Relaxed crystal structures

TiRh4 (I4/m), relaxed in r2SCAN:
{"group": "I4/m", "cell": {"a": 6.005, "c": 3.877}, "sites": [["Ti", "2a", 0, 0, 0], ["Rh", "8h", 0.1967, 0.3966, 0]]}

Ti4Rh3 (R-3), relaxed in r2SCAN:
{"group": "R-3", "cell": {"a": 11.589, "c": 5.351}, "sites": [["Ti", "3a", 0, 0, 0], ["Ti", "3b", 0, 0, 0.5], ["Ti", "18f", 0.0481, 0.2384, 0.1645], ["Rh", "18f", 0.0474, 0.2382, 0.6663]]}

Ti4Rh3 (I4/mmm), relaxed in r2SCAN:
{"group": "I4/mmm", "cell": {"a": 3.107, "c": 21.735}, "sites": [["Rh", "2a", 0, 0, 0], ["Rh", "4e", 0, 0, 0.1388], ["Ti", "4e", 0, 0, 0.4299], ["Ti", "4e", 0, 0, 0.2889]]}

Ti6MoRh5 (Cmmm), relaxed in r2SCAN:
{"group": "Cmmm", "cell": {"a": 4.345, "b": 13.044, "c": 6.267}, "sites": [["Ti", "4k", 0, 0, 0.2473], ["Ti", "8n", 0, 0.3348, 0.2493], ["Mo", "2b", 0.5, 0, 0], ["Rh", "2c", 0.5, 0, 0.5], ["Rh", "4i", 0, 0.1694, 0], ["Rh", "4j", 0, 0.167, 0.5]]}

Ti5VRh6 (P4/mmm), relaxed in r2SCAN:
{"group": "P4/mmm", "cell": {"a": 4.14, "c": 10.237}, "sites": [["V", "1a", 0, 0, 0], ["Ti", "1c", 0.5, 0.5, 0], ["Ti", "2g", 0, 0, 0.3329], ["Ti", "2h", 0.5, 0.5, 0.3339], ["Rh", "4i", 0, 0.5, 0.1733], ["Rh", "2e", 0, 0.5, 0.5]]}

Ti5VRh6 (Immm), relaxed in LDA:
{"group": "Immm", "cell": {"a": 4.085, "b": 6.806, "c": 11.949}, "sites": [["Ti", "2a", 0, 0, 0], ["Ti", "4i", 0, 0, 0.3609], ["Ti", "4j", 0.5, 0, 0.1861], ["V", "2d", 0.5, 0, 0.5], ["Rh", "4h", 0, 0.2837, 0.5], ["Rh", "8l", 0, 0.2306, 0.1665]]}

Ti5Rh6Al (Immm), relaxed in r2SCAN:
{"group": "Immm", "cell": {"a": 4.168, "b": 6.744, "c": 12.367}, "sites": [["Ti", "2a", 0, 0, 0], ["Ti", "4i", 0, 0, 0.3269], ["Ti", "4j", 0.5, 0, 0.1521], ["Rh", "4h", 0, 0.2256, 0.5], ["Rh", "8l", 0, 0.2648, 0.1679], ["Al", "2d", 0.5, 0, 0.5]]}

Ti5Rh6Al (Immm), relaxed in LDA:
{"group": "Immm", "cell": {"a": 4.1, "b": 6.645, "c": 12.197}, "sites": [["Ti", "2a", 0, 0, 0], ["Ti", "4i", 0, 0, 0.327], ["Ti", "4j", 0.5, 0, 0.154], ["Rh", "4h", 0, 0.2281, 0.5], ["Rh", "8l", 0, 0.263, 0.1673], ["Al", "2d", 0.5, 0, 0.5]]}

Ti2Rh5Ga (Pbam), relaxed in r2SCAN:
{"group": "Pbam", "cell": {"a": 5.352, "b": 10.573, "c": 3.946}, "sites": [["Ti", "4g", 0.1857, 0.1384, 0], ["Rh", "2b", 0, 0, 0.5], ["Rh", "4g", 0.197, 0.3876, 0], ["Rh", "4h", 0.0636, 0.7468, 0.5], ["Ga", "2d", 0, 0.5, 0.5]]}

Ti3Rh5 (Pbam), relaxed in r2SCAN:
{"group": "Pbam", "cell": {"a": 5.372, "b": 10.419, "c": 4.101}, "sites": [["Ti", "4g", 0.1595, 0.1438, 0], ["Rh", "2b", 0, 0, 0.5], ["Rh", "4g", 0.1862, 0.393, 0], ["Rh", "4h", 0.1064, 0.7351, 0.5], ["Ti", "2d", 0, 0.5, 0.5]]}
